Relaxed crystal structures

Sc2SnN (P63/mmc), relaxed in r2SCAN:
{"group": "P6_3/mmc", "cell": {"a": 3.297, "c": 14.387}, "sites": [["Sc", "4f", "1/3", "2/3", 0.5822], ["Sn", "2c", "1/3", "2/3", 0.25], ["N", "2a", 0, 0, 0]]}

Zr2InN (P63/mmc), relaxed in r2SCAN:
{"group": "P6_3/mmc", "cell": {"a": 3.29, "c": 14.915}, "sites": [["Zr", "4f", "1/3", "2/3", 0.5839], ["In", "2c", "1/3", "2/3", 0.25], ["N", "2a", 0, 0, 0]]}

Sc2ON (R-3m), relaxed in r2SCAN:
{"group": "R-3m", "cell": {"a": 3.156, "c": 15.545}, "sites": [["Sc", "6c", 0, 0, 0.2539], ["O", "3b", 0, 0, 0.5], ["N", "3a", 0, 0, 0]]}

Lu2ON (R-3m), relaxed in r2SCAN:
{"group": "R-3m", "cell": {"a": 3.315, "c": 16.319}, "sites": [["Lu", "6c", 0, 0, 0.2537], ["O", "3b", 0, 0, 0.5], ["N", "3a", 0, 0, 0]]}

Sc2NH (R-3m), relaxed in r2SCAN:
{"group": "R-3m", "cell": {"a": 3.228, "c": 15.531}, "sites": [["Sc", "6c", 0, 0, 0.2574], ["H", "3b", 0, 0, 0.5], ["N", "3a", 0, 0, 0]]}

Sc2NH (P3m1), relaxed in r2SCAN:
{"group": "P3m1", "cell": {"a": 3.239, "c": 5.342}, "sites": [["Sc", "1b", "1/3", "2/3", 0.225], ["Sc", "1c", "2/3", "1/3", 0.7634], ["N", "1a", 0, 0, 0.0028], ["H", "1b", "1/3", "2/3", 0.6058]]}

Zr2NS (P63/mmc), relaxed in r2SCAN:
{"group": "P6_3/mmc", "cell": {"a": 3.407, "c": 11.931}, "sites": [["Zr", "4f", "1/3", "2/3", 0.5973], ["S", "2c", "1/3", "2/3", 0.25], ["N", "2a", 0, 0, 0]]}

Hf2SnN (P63/mmc), relaxed in PBEsol:
{"group": "P6_3/mmc", "cell": {"a": 3.231, "c": 14.417}, "sites": [["Hf", "4f", "1/3", "2/3", 0.5859], ["Sn", "2c", "1/3", "2/3", 0.25], ["N", "2a", 0, 0, 0]]}

Y2ON (R-3m), relaxed in r2SCAN:
{"group": "R-3m", "cell": {"a": 3.421, "c": 16.812}, "sites": [["Y", "6c", 0, 0, 0.2531], ["O", "3b", 0, 0, 0.5], ["N", "3a", 0, 0, 0]]}

Sc2InN (P63/mmc), relaxed in PBEsol:
{"group": "P6_3/mmc", "cell": {"a": 3.233, "c": 14.782}, "sites": [["Sc", "4f", "1/3", "2/3", 0.5804], ["In", "2c", "1/3", "2/3", 0.25], ["N", "2a", 0, 0, 0]]}

Nb2ZnN (P63/mmc), relaxed in PBEsol:
{"group": "P6_3/mmc", "cell": {"a": 3.106, "c": 13.33}, "sites": [["Nb", "4f", "1/3", "2/3", 0.5872], ["Zn", "2c", "1/3", "2/3", 0.25], ["N", "2a", 0, 0, 0]]}

Hf2CN (R-3m), relaxed in PBEsol:
{"group": "R-3m", "cell": {"a": 3.223, "c": 15.791}, "sites": [["Hf", "6c", 0, 0, 0.2489], ["C", "3b", 0, 0, 0.5], ["N", "3a", 0, 0, 0]]}

Sc2ON (I41/amd), relaxed in PBEsol:
{"group": "I4_1/amd", "origin": 1, "cell": {"a": 4.431, "c": 8.896}, "sites": [["Sc", "8e", 0, 0, 0.244], ["N", "4a", 0, 0, 0], ["O", "4b", 0, 0, 0.5]]}
